Relaxed structures: P4/mbm Mo3B2(110) on F-43m ZnS(110)

3 cells of Mo3B2(110) on 4 of ZnS(110), with [001] along [1-1-1]; the film is strained by +3.2% and −1.3% in the plane and −0.7% along its normal. The learned potential PET-MAD placed the film on the substrate, for up to three pairs of terminations. DFT then relaxed up to 6 Å on each side of the interface, with the rest of the substrate held and the rest of the film rigid, and the same atoms of each slab alone.

The interface (36 B, 54 Mo, 40 S and 40 Zn atoms), relaxed in r2SCAN+rVV10:
170
Lattice="7.595 5.3705 0 -7.595 5.3705 0 0 0 44.8" pbc="T T F"
S -3.799 4.121 7.077
S -0.002 4.121 7.077
S 3.796 4.121 7.077
S -0.002 9.491 7.077
Zn -1.902 3.067 7.643
Zn 1.896 3.067 7.643
Zn -1.902 8.438 7.643
Zn 1.896 8.438 7.643
Zn -3.796 5.366 9.018
Zn 0.002 5.366 9.018
Zn 3.799 5.366 9.018
Zn 0.002 10.737 9.018
S -1.898 1.343 9.119
S 1.9 1.343 9.119
S -1.898 6.714 9.119
S 1.9 6.714 9.119
Zn -1.898 2.696 11.025
Zn 1.9 2.696 11.025
S -3.796 4.047 10.976
S 0.001 4.047 10.976
S 3.799 4.047 10.976
Zn -1.898 8.066 11.025
Zn 1.9 8.066 11.025
S 0.001 9.418 10.976
Zn 0 0 12.896
S -1.899 1.343 12.896
S 1.899 1.343 12.896
Zn -3.798 5.37 12.896
Zn 0 5.37 12.896
Zn 3.798 5.371 12.896
S -1.899 6.713 12.896
S 1.899 6.713 12.896
Zn -1.899 2.685 14.795
Zn 1.899 2.685 14.795
S -3.798 4.028 14.795
S 0 4.028 14.795
S 3.798 4.028 14.795
Zn -1.899 8.056 14.795
Zn 1.899 8.056 14.795
S 0 9.398 14.795
Zn 0 0 16.694
S -1.899 1.343 16.694
S 1.899 1.343 16.694
Zn -3.798 5.37 16.694
Zn 0 5.37 16.694
Zn 3.798 5.371 16.694
S -1.899 6.713 16.694
S 1.899 6.713 16.694
Zn -1.899 2.685 18.592
Zn 1.899 2.685 18.592
S -3.798 4.028 18.592
S 0 4.028 18.592
S 3.798 4.028 18.592
Zn -1.899 8.056 18.592
Zn 1.899 8.056 18.592
S 0 9.398 18.592
Zn 3.812 5.435 20.409
Zn -0.031 5.487 20.387
S -5.706 6.586 20.386
S -1.883 1.333 20.508
S 1.916 6.742 20.494
Zn -3.766 5.308 20.564
S -1.927 6.755 20.579
Zn -0.025 10.658 20.594
S -0.013 3.984 22.107
Zn 1.889 2.657 22.151
S 3.809 3.942 22.163
Zn -1.954 2.711 22.381
Zn 1.994 8.106 22.36
S -3.774 4.131 22.575
Zn -1.901 8.031 22.59
S 0.02 9.298 22.559
S 1.622 1.488 24.052
Zn 3.33 4.66 24.194
Zn -0.261 4.766 24.163
S -1.691 1.506 24.412
S 2.191 6.822 24.367
Zn -4.468 5.412 24.767
Zn 0.416 9.736 24.85
S -2.223 7.663 25.184
Mo -1.028 3.144 26.126
Mo 1.534 5.023 26.113
Mo 4.093 6.721 26.052
Mo 1.485 2.417 26.309
Mo -1.02 5.825 26.44
Mo 4.094 4.023 26.531
Mo 6.607 5.857 26.524
Mo 1.573 7.694 26.516
Mo -3.469 3.979 26.596
Mo -3.511 6.737 27.213
Mo -0.974 8.533 27.204
Mo -6.038 4.944 27.253
B 0.286 4.066 27.743
B -2.254 2.233 27.775
B 2.818 5.841 27.758
Mo -0.092 1.912 28.618
Mo 2.421 3.708 28.634
B -4.213 5.043 28.634
Mo 0.652 6.211 28.634
B -5.36 6.677 28.56
B -1.681 6.822 28.618
B -2.811 8.443 28.642
B 0.855 8.631 28.634
B -0.286 10.242 28.627
Mo -1.858 4.412 28.66
Mo 4.954 5.491 28.651
Mo 3.197 7.97 28.651
B -2.239 2.265 29.607
B 0.297 4.055 29.593
B 2.8 5.84 29.6
Mo -6.05 4.965 30.115
Mo -3.516 6.747 30.09
Mo -0.981 8.533 30.087
Mo 1.562 2.257 30.746
Mo 4.083 4.042 30.753
Mo -3.519 4.071 30.758
Mo 6.621 5.844 30.756
Mo -0.986 5.858 30.75
Mo 1.547 7.646 30.757
Mo -0.98 3.163 31.395
Mo 1.551 4.953 31.395
Mo 4.083 6.743 31.395
B -4.778 5.847 31.893
B -2.246 7.637 31.893
B 0.286 9.427 31.893
Mo 0.686 0.801 32.846
B -1.668 1.449 32.846
Mo 3.218 2.591 32.846
B -2.825 3.084 32.847
B 0.864 3.239 32.846
Mo -5.179 3.734 32.845
Mo 5.749 4.381 32.846
B -0.294 4.874 32.847
B 3.395 5.029 32.846
Mo -2.648 5.524 32.845
B 2.238 6.664 32.847
Mo -0.116 7.314 32.845
B -4.777 5.846 33.794
B -2.245 7.636 33.794
B 0.287 9.427 33.794
Mo -0.982 3.163 34.31
Mo 1.55 4.953 34.31
Mo 4.082 6.743 34.31
Mo 1.551 2.262 34.948
Mo -3.514 4.058 34.95
Mo 4.083 4.053 34.948
Mo -0.982 5.848 34.95
Mo 6.615 5.843 34.948
Mo 1.55 7.638 34.95
Mo -6.045 4.951 35.642
Mo -3.513 6.741 35.642
Mo -0.981 8.532 35.642
B -2.248 2.265 36.023
B 0.283 4.056 36.023
B 2.815 5.846 36.023
Mo -0.116 1.936 37.018
Mo 2.416 3.726 37.018
Mo -1.851 4.391 37.021
B -4.227 5.065 36.97
Mo 4.947 5.516 37.018
Mo 0.68 6.181 37.021
B -5.334 6.627 36.964
B -1.695 6.855 36.97
Mo 3.212 7.971 37.021
B -2.802 8.417 36.964
B 0.836 8.645 36.97
B -0.271 10.207 36.964
B -2.248 2.265 37.734
B 0.284 4.056 37.734
B 2.816 5.846 37.734

The strained slab of P4/mbm Mo3B2(110) alone (36 B and 54 Mo atoms), relaxed in r2SCAN+rVV10:
90
Lattice="7.595 5.3705 0 -7.595 5.3705 0 0 0 25.6" pbc="T T F"
Mo -0.975 3.135 7.003
Mo 1.557 4.925 7.003
Mo 4.089 6.715 7.003
Mo 1.538 2.286 7.375
Mo -3.488 3.984 7.375
Mo 4.07 4.076 7.375
Mo -0.956 5.774 7.375
Mo 6.601 5.867 7.375
Mo 1.576 7.564 7.375
Mo -6.038 4.925 8.133
Mo -3.506 6.715 8.133
Mo -0.975 8.505 8.133
B -2.241 2.24 8.613
B 0.291 4.03 8.613
B 2.823 5.82 8.613
Mo -0.092 1.882 9.497
Mo 2.44 3.673 9.497
Mo -1.858 4.388 9.497
B -4.2 5.005 9.482
Mo 4.972 5.463 9.498
Mo 0.673 6.178 9.497
B -5.344 6.635 9.481
B -1.669 6.795 9.481
Mo 3.205 7.968 9.497
B -2.813 8.425 9.481
B 0.863 8.585 9.482
B -0.281 10.216 9.481
B -2.241 2.24 10.46
B 0.291 4.03 10.46
B 2.823 5.82 10.46
Mo -6.038 4.925 10.97
Mo -3.507 6.715 10.97
Mo -0.975 8.505 10.97
Mo 1.56 2.232 11.618
Mo -3.509 4.038 11.618
Mo 4.092 4.022 11.618
Mo -0.978 5.828 11.618
Mo 6.623 5.812 11.618
Mo 1.554 7.618 11.618
Mo -0.975 3.136 12.263
Mo 1.557 4.926 12.263
Mo 4.089 6.716 12.263
B -4.772 5.82 12.76
B -2.241 7.61 12.76
B 0.291 9.4 12.76
Mo 0.691 0.774 13.713
B -1.663 1.422 13.713
Mo 3.223 2.564 13.713
B -2.82 3.057 13.714
B 0.869 3.212 13.713
Mo -5.174 3.707 13.713
Mo 5.755 4.354 13.713
B -0.288 4.847 13.714
B 3.401 5.002 13.713
Mo -2.642 5.497 13.713
B 2.244 6.637 13.714
Mo -0.111 7.287 13.713
B -4.771 5.819 14.661
B -2.24 7.609 14.661
B 0.292 9.399 14.661
Mo -0.976 3.135 15.177
Mo 1.556 4.926 15.177
Mo 4.087 6.716 15.177
Mo 1.557 2.235 15.815
Mo -3.508 4.031 15.817
Mo 4.088 4.026 15.815
Mo -0.977 5.821 15.817
Mo 6.62 5.816 15.815
Mo 1.555 7.612 15.817
Mo -6.039 4.924 16.509
Mo -3.507 6.714 16.509
Mo -0.976 8.505 16.509
B -2.243 2.238 16.89
B 0.289 4.029 16.89
B 2.821 5.819 16.89
B -4.222 5.038 17.837
B -5.328 6.6 17.831
B -1.69 6.828 17.837
B -2.797 8.39 17.831
B 0.842 8.618 17.837
B -0.265 10.18 17.831
Mo -0.11 1.909 17.886
Mo 2.421 3.699 17.886
Mo -1.846 4.364 17.888
Mo 4.953 5.489 17.886
Mo 0.686 6.154 17.888
Mo 3.217 7.944 17.888
B -2.242 2.238 18.602
B 0.289 4.029 18.602
B 2.821 5.819 18.602

The interface (36 B, 54 Mo, 40 S and 40 Zn atoms), relaxed in r2SCAN+rVV10:
170
Lattice="7.595 5.3705 0 -7.595 5.3705 0 0 0 43.2" pbc="T T F"
S -3.799 4.121 6.527
S -0.002 4.121 6.527
S 3.796 4.121 6.527
S -0.002 9.491 6.527
Zn -1.902 3.067 7.093
Zn 1.896 3.067 7.093
Zn -1.902 8.438 7.093
Zn 1.896 8.438 7.093
Zn -3.796 5.366 8.467
Zn 0.002 5.366 8.467
Zn 3.799 5.366 8.467
Zn 0.002 10.737 8.467
S -1.898 1.343 8.569
S 1.9 1.343 8.569
S -1.898 6.714 8.569
S 1.9 6.714 8.569
S -3.796 4.047 10.426
S 0.001 4.047 10.426
S 3.799 4.047 10.426
S 0.001 9.418 10.426
Zn -1.898 2.696 10.475
Zn 1.9 2.696 10.475
Zn -1.898 8.066 10.475
Zn 1.9 8.066 10.475
Zn 0 0 12.346
S -1.899 1.343 12.346
S 1.899 1.343 12.346
Zn -3.798 5.37 12.346
Zn 0 5.37 12.346
Zn 3.798 5.371 12.346
S -1.899 6.713 12.346
S 1.899 6.713 12.346
Zn -1.899 2.685 14.245
Zn 1.899 2.685 14.245
S -3.798 4.028 14.245
S 0 4.028 14.245
S 3.798 4.028 14.245
Zn -1.899 8.056 14.245
Zn 1.899 8.056 14.245
S 0 9.398 14.245
Zn 0 0 16.143
S -1.899 1.343 16.143
S 1.899 1.343 16.143
Zn -3.798 5.37 16.143
Zn 0 5.37 16.143
Zn 3.798 5.371 16.143
S -1.899 6.713 16.143
S 1.899 6.713 16.143
Zn -1.899 2.685 18.042
Zn 1.899 2.685 18.042
S -3.798 4.028 18.042
S 0 4.028 18.042
S 3.798 4.028 18.042
Zn -1.899 8.056 18.042
Zn 1.899 8.056 18.042
S 0 9.398 18.042
Zn -0.062 0.052 19.891
Zn -3.788 5.39 19.901
Zn 3.794 5.399 19.92
S -5.716 6.68 19.922
S -1.877 6.683 19.916
S -1.931 1.397 20
Zn 0.017 5.338 19.964
S 1.89 6.719 19.954
S 3.786 3.928 21.711
Zn 1.851 2.628 21.81
S -3.802 4.079 21.788
Zn -1.852 7.984 21.822
Zn 1.902 8.156 21.781
S -0.041 9.424 21.754
S 0.004 4.019 21.869
Zn -1.92 2.71 21.965
Zn -3.881 5.272 23.739
Zn 3.527 4.689 23.824
S -2.114 6.808 23.846
S 1.768 7.005 23.777
Zn 0.561 4.964 23.942
Zn -0.526 10.022 23.875
S 1.847 1.674 24.028
S -1.885 1.6 24.055
B -1.202 5.958 25.307
B 1.172 7.879 25.319
B -3.858 4.17 25.473
Mo -0.008 1.538 25.731
Mo 2.404 3.337 25.772
Mo 5.118 5.164 25.787
Mo -5.056 5.939 26.143
Mo -2.595 2.539 26.153
Mo 2.489 6.079 26.158
Mo -2.528 7.761 26.156
Mo -0.041 4.263 26.282
Mo -0.006 9.545 26.265
Mo -0.03 6.928 27.046
Mo -2.533 5.131 27.068
Mo 2.489 8.693 27.076
B 3.777 4.227 27.377
B 1.22 2.443 27.456
B 6.328 6.022 27.46
Mo -6.718 5.673 28.346
Mo 4.147 6.384 28.304
Mo -4.195 7.444 28.288
Mo -0.925 2.778 28.359
B -3.238 3.402 28.43
Mo 1.627 4.594 28.363
B -4.408 5.063 28.42
B -0.702 5.179 28.436
B -1.892 6.876 28.402
B 1.84 6.95 28.405
B 0.643 8.655 28.444
Mo -1.687 9.248 28.367
B 1.244 2.442 29.317
B 3.771 4.231 29.295
B 6.301 6.015 29.317
Mo -2.566 5.138 29.863
Mo -0.026 6.912 29.863
Mo 2.507 8.701 29.864
Mo -2.555 2.426 30.504
Mo -0.024 4.223 30.509
Mo -5.094 6.032 30.501
Mo 2.519 6.009 30.501
Mo -2.572 7.819 30.5
Mo -0.031 9.606 30.51
Mo -0.027 1.546 31.15
Mo 2.505 3.336 31.15
Mo 5.036 5.126 31.15
B -3.825 4.23 31.647
B -1.293 6.02 31.647
B 1.239 7.81 31.647
B -1.867 1.46 32.6
B 1.812 1.629 32.599
B 0.665 3.25 32.6
B 4.343 3.42 32.599
Mo -1.695 3.905 32.568
Mo -5.956 4.561 32.569
B 3.196 5.04 32.6
B 6.875 5.21 32.599
Mo 0.837 5.695 32.568
Mo -3.425 6.351 32.569
Mo 3.368 7.485 32.568
Mo -0.893 8.141 32.569
B -3.824 4.23 33.548
B -1.292 6.02 33.548
B 1.239 7.81 33.548
Mo -0.029 1.546 34.048
Mo 2.503 3.336 34.048
Mo 5.035 5.127 34.048
Mo -2.542 2.414 34.717
Mo -0.011 4.204 34.717
Mo -5.111 6.044 34.714
Mo 2.521 5.994 34.717
Mo -2.579 7.834 34.714
Mo -0.047 9.624 34.714
Mo -2.559 5.127 35.382
Mo -0.027 6.917 35.382
Mo 2.505 8.707 35.382
B 1.238 2.438 35.948
B 3.769 4.229 35.948
B 6.301 6.019 35.948
Mo -6.668 5.564 36.648
Mo -4.136 7.354 36.648
Mo -1.604 9.144 36.648
Mo -0.988 2.898 36.654
B -3.258 3.426 36.713
Mo 1.544 4.688 36.654
B -4.396 5.034 36.709
B -0.726 5.216 36.713
Mo 4.076 6.478 36.654
B -1.864 6.824 36.709
B 1.806 7.006 36.713
B 0.668 8.614 36.709

The strained slab of P4/mbm Mo3B2(110) alone (36 B and 54 Mo atoms), relaxed in r2SCAN+rVV10:
90
Lattice="7.595 5.3705 0 -7.595 5.3705 0 0 0 25.6" pbc="T T F"
B -3.832 4.228 7.16
B -1.3 6.018 7.16
B 1.232 7.808 7.16
Mo -0.034 1.543 7.569
Mo 2.498 3.333 7.569
Mo 5.029 5.123 7.569
Mo -2.591 2.473 7.871
Mo -0.06 4.263 7.871
Mo -5.071 5.983 7.871
Mo 2.472 6.053 7.871
Mo -2.539 7.773 7.871
Mo -0.008 9.563 7.871
Mo -2.566 5.123 8.704
Mo -0.034 6.913 8.704
Mo 2.498 8.703 8.704
B 1.232 2.439 9.154
B 3.763 4.229 9.154
B 6.295 6.019 9.154
Mo -0.913 2.791 10.054
B -3.231 3.376 10.097
Mo 1.619 4.581 10.054
B -4.432 5.081 10.096
B -0.7 5.166 10.097
Mo -6.751 5.667 10.054
Mo 4.15 6.371 10.054
B -1.9 6.871 10.096
B 1.832 6.956 10.097
Mo -4.219 7.457 10.054
B 0.631 8.662 10.096
Mo -1.688 9.248 10.054
B 1.232 2.439 11.011
B 3.763 4.229 11.011
B 6.295 6.019 11.011
Mo -2.566 5.124 11.533
Mo -0.034 6.914 11.533
Mo 2.498 8.704 11.533
Mo -2.566 2.438 12.196
Mo -0.034 4.228 12.196
Mo -5.097 6.019 12.195
Mo 2.498 6.018 12.196
Mo -2.565 7.809 12.195
Mo -0.034 9.6 12.195
Mo -0.034 1.544 12.839
Mo 2.498 3.334 12.839
Mo 5.03 5.124 12.839
B -3.831 4.228 13.337
B -1.3 6.018 13.337
B 1.232 7.808 13.337
B -1.874 1.458 14.29
B 1.805 1.627 14.289
B 0.658 3.248 14.29
B 4.337 3.418 14.289
Mo -1.702 3.903 14.258
Mo -5.963 4.559 14.259
B 3.19 5.038 14.29
B 6.868 5.208 14.289
Mo 0.83 5.693 14.258
Mo -3.431 6.349 14.259
Mo 3.362 7.483 14.258
Mo -0.9 8.139 14.259
B -3.83 4.228 15.238
B -1.299 6.018 15.238
B 1.233 7.808 15.238
Mo -0.035 1.544 15.738
Mo 2.497 3.334 15.738
Mo 5.028 5.125 15.738
Mo -2.549 2.412 16.407
Mo -0.017 4.202 16.407
Mo -5.117 6.042 16.404
Mo 2.514 5.992 16.407
Mo -2.586 7.832 16.404
Mo -0.054 9.622 16.404
Mo -2.565 5.125 17.072
Mo -0.034 6.915 17.072
Mo 2.498 8.705 17.072
B 1.231 2.437 17.637
B 3.763 4.227 17.637
B 6.294 6.017 17.637
Mo -0.994 2.896 18.344
Mo 1.538 4.686 18.344
Mo -6.674 5.562 18.338
Mo 4.069 6.476 18.344
Mo -4.142 7.352 18.338
Mo -1.611 9.142 18.338
B -3.264 3.424 18.403
B -4.402 5.032 18.399
B -0.733 5.214 18.403
B -1.87 6.822 18.399
B 1.799 7.005 18.403
B 0.661 8.613 18.399

The interface (36 B, 54 Mo, 40 S and 40 Zn atoms), relaxed in r2SCAN+rVV10:
170
Lattice="7.595 5.3705 0 -7.595 5.3705 0 0 0 44.8" pbc="T T F"
S -3.799 4.121 7.278
S -0.002 4.121 7.278
S 3.796 4.121 7.278
S -0.002 9.491 7.278
Zn -1.902 3.067 7.843
Zn 1.896 3.067 7.843
Zn -1.902 8.438 7.843
Zn 1.896 8.438 7.843
Zn -3.796 5.366 9.218
Zn 0.002 5.366 9.218
Zn 3.799 5.366 9.218
Zn 0.002 10.737 9.218
S -1.898 1.343 9.32
S 1.9 1.343 9.32
S -1.898 6.714 9.32
S 1.9 6.714 9.32
Zn -1.898 2.696 11.226
Zn 1.9 2.696 11.226
S -3.796 4.047 11.177
S 0.001 4.047 11.177
S 3.799 4.047 11.177
Zn -1.898 8.066 11.226
Zn 1.9 8.066 11.226
S 0.001 9.418 11.177
Zn 0 0 13.097
S -1.899 1.343 13.097
S 1.899 1.343 13.097
Zn -3.798 5.37 13.097
Zn 0 5.37 13.097
Zn 3.798 5.371 13.097
S -1.899 6.713 13.097
S 1.899 6.713 13.097
Zn -1.899 2.685 14.996
Zn 1.899 2.685 14.996
S -3.798 4.028 14.996
S 0 4.028 14.996
S 3.798 4.028 14.996
Zn -1.899 8.056 14.996
Zn 1.899 8.056 14.996
S 0 9.398 14.996
Zn 0 0 16.894
S -1.899 1.343 16.894
S 1.899 1.343 16.894
Zn -3.798 5.37 16.894
Zn 0 5.37 16.894
Zn 3.798 5.371 16.894
S -1.899 6.713 16.894
S 1.899 6.713 16.894
Zn -1.899 2.685 18.793
Zn 1.899 2.685 18.793
S -3.798 4.028 18.793
S 0 4.028 18.793
S 3.798 4.028 18.793
Zn -1.899 8.056 18.793
Zn 1.899 8.056 18.793
S 0 9.398 18.793
Zn 3.788 5.396 20.636
Zn -3.803 5.348 20.736
Zn -7.592 5.368 20.7
Zn -0.024 5.426 20.661
S -5.704 6.689 20.67
S -1.934 6.727 20.722
S 1.901 6.724 20.697
S 5.699 6.702 20.671
Zn 1.805 2.722 22.503
Zn -1.873 2.77 22.455
S 3.763 4.013 22.458
S -0.021 4.109 22.553
Zn 1.9 8.003 22.634
S -0.009 9.33 22.564
S -3.829 4.023 22.681
Zn -1.948 8.04 22.684
Zn 3.592 5.308 24.298
S 1.916 1.513 24.459
S -1.973 1.694 24.539
S -1.912 6.718 24.604
S 1.715 6.675 24.621
Zn -0.208 5.014 24.696
Zn -3.484 4.939 24.815
Zn 0.154 9.735 24.77
B 1.369 2.643 25.83
B 6.477 6.084 25.853
B 3.972 4.317 26.014
Mo -0.853 2.988 26.598
Mo 1.829 4.74 26.642
B -1.656 6.868 26.632
B 1.87 7.281 26.552
B -3.172 3.682 26.718
Mo -6.586 5.893 26.695
B 0.811 8.774 26.72
Mo -1.55 9.403 26.746
B -4.207 5.144 26.782
B -0.601 5.356 26.83
Mo 4.353 6.532 26.765
Mo -4.067 7.58 26.777
B -1.128 0.821 27.624
B 1.372 2.638 27.593
B 3.898 4.403 27.703
Mo 0.119 7.07 28.127
Mo 2.637 8.864 28.148
Mo -2.406 5.27 28.215
Mo 0.13 4.385 28.747
Mo 2.624 6.199 28.734
Mo 0.134 9.736 28.749
Mo -2.413 2.611 28.751
Mo -4.953 6.165 28.772
Mo -2.423 7.935 28.752
Mo 0.111 1.703 29.394
Mo 2.638 3.489 29.407
Mo 5.188 5.282 29.411
B 1.375 7.965 29.948
B -3.687 4.38 29.958
B -1.135 6.173 29.959
B -1.709 1.604 30.861
B 1.94 1.798 30.869
B 0.819 3.399 30.87
B 4.482 3.58 30.865
Mo -1.534 4.034 30.898
Mo -5.822 4.727 30.902
B 3.345 5.19 30.862
B 7.008 5.376 30.869
Mo 0.993 5.831 30.884
Mo -3.287 6.514 30.892
Mo 3.517 7.623 30.883
Mo -0.763 8.318 30.885
B -3.68 4.385 31.841
B -1.148 6.176 31.841
B 1.384 7.966 31.841
Mo 0.117 1.7 32.339
Mo 2.648 3.49 32.339
Mo 5.18 5.28 32.339
Mo -2.42 2.602 32.982
Mo 0.112 4.392 32.982
Mo -4.941 6.167 32.983
Mo 2.644 6.182 32.982
Mo -2.409 7.957 32.983
Mo 0.122 9.747 32.983
Mo -2.415 5.281 33.631
Mo 0.117 7.071 33.631
Mo 2.649 8.861 33.631
B 1.382 2.594 34.147
B 3.913 4.385 34.147
B 6.445 6.175 34.147
Mo -0.784 2.973 35.11
B -3.109 3.576 35.107
Mo 1.747 4.763 35.11
B -4.254 5.193 35.108
B -0.578 5.366 35.107
Mo -6.58 5.8 35.109
Mo 4.279 6.553 35.11
B -1.722 6.983 35.108
B 1.954 7.157 35.107
Mo -4.048 7.59 35.109
B 0.81 8.773 35.108
Mo -1.516 9.38 35.109
B 1.382 2.594 36.004
B 3.913 4.384 36.004
B 6.445 6.174 36.004
Mo -2.415 5.279 36.462
Mo 0.117 7.069 36.462
Mo 2.649 8.859 36.462
Mo -2.399 2.572 37.199
Mo 0.133 4.362 37.199
Mo -4.96 6.197 37.199
Mo 2.665 6.153 37.199
Mo -2.428 7.987 37.199
Mo 0.103 9.777 37.199
Mo 0.116 1.701 37.603
Mo 2.648 3.491 37.603
Mo 5.179 5.282 37.603

The strained slab of P4/mbm Mo3B2(110) alone (36 B and 54 Mo atoms), relaxed in r2SCAN+rVV10:
90
Lattice="7.595 5.3705 0 -7.595 5.3705 0 0 0 25.6" pbc="T T F"
B -1.169 0.826 6.974
B 1.363 2.617 6.974
B 3.895 4.407 6.974
Mo -0.772 2.951 7.664
B -3.154 3.634 7.732
Mo 1.76 4.741 7.664
B -4.247 5.179 7.732
B -0.622 5.425 7.732
Mo -6.63 5.863 7.664
Mo 4.292 6.531 7.664
B -1.715 6.969 7.732
B 1.91 7.215 7.732
Mo -4.098 7.653 7.664
B 0.817 8.76 7.732
Mo -1.566 9.443 7.664
B -1.169 0.826 8.693
B 1.363 2.616 8.693
B 3.895 4.407 8.693
Mo -4.966 3.512 9.122
Mo -2.435 5.302 9.122
Mo 0.097 7.092 9.122
Mo -2.441 2.626 9.759
Mo 0.091 4.416 9.759
Mo -4.959 6.188 9.759
Mo 2.622 6.206 9.759
Mo -2.427 7.978 9.759
Mo 0.104 9.768 9.759
Mo 0.097 1.721 10.398
Mo 2.629 3.511 10.398
Mo 5.161 5.301 10.398
B -3.7 4.407 10.933
B -1.168 6.197 10.933
B 1.363 7.987 10.933
B -1.736 1.636 11.873
B 1.93 1.807 11.873
B 0.796 3.426 11.873
B 4.462 3.597 11.873
Mo -1.568 4.071 11.887
Mo -5.832 4.742 11.887
B 3.328 5.216 11.873
B 6.994 5.387 11.873
Mo 0.964 5.862 11.887
Mo -3.301 6.532 11.887
Mo 3.496 7.652 11.887
Mo -0.769 8.322 11.887
B -3.7 4.407 12.839
B -1.168 6.197 12.839
B 1.364 7.987 12.839
Mo 0.097 1.722 13.337
Mo 2.629 3.512 13.337
Mo 5.16 5.302 13.337
Mo -2.439 2.623 13.981
Mo 0.092 4.414 13.981
Mo -4.961 6.188 13.981
Mo 2.624 6.204 13.981
Mo -2.429 7.979 13.981
Mo 0.103 9.769 13.981
Mo -4.966 3.512 14.63
Mo -2.434 5.303 14.63
Mo 0.097 7.093 14.63
B 1.362 2.616 15.145
B 3.894 4.406 15.145
B 6.425 6.196 15.145
Mo -0.804 2.995 16.109
B -3.129 3.598 16.105
Mo 1.727 4.785 16.109
B -4.273 5.214 16.106
B -0.597 5.388 16.105
Mo -6.599 5.821 16.107
Mo 4.259 6.575 16.109
B -1.742 7.005 16.106
B 1.934 7.178 16.105
Mo -4.067 7.612 16.107
B 0.79 8.795 16.106
Mo -1.536 9.402 16.107
B 1.362 2.615 17.003
B 3.894 4.405 17.003
B 6.425 6.196 17.003
Mo -4.966 3.511 17.461
Mo -2.434 5.301 17.461
Mo 0.097 7.091 17.461
Mo -2.419 2.594 18.197
Mo 0.113 4.384 18.197
Mo -4.98 6.218 18.198
Mo 2.645 6.174 18.197
Mo -2.448 8.008 18.198
Mo 0.084 9.799 18.198
Mo 0.096 1.723 18.601
Mo 2.628 3.513 18.601
Mo 5.159 5.303 18.601
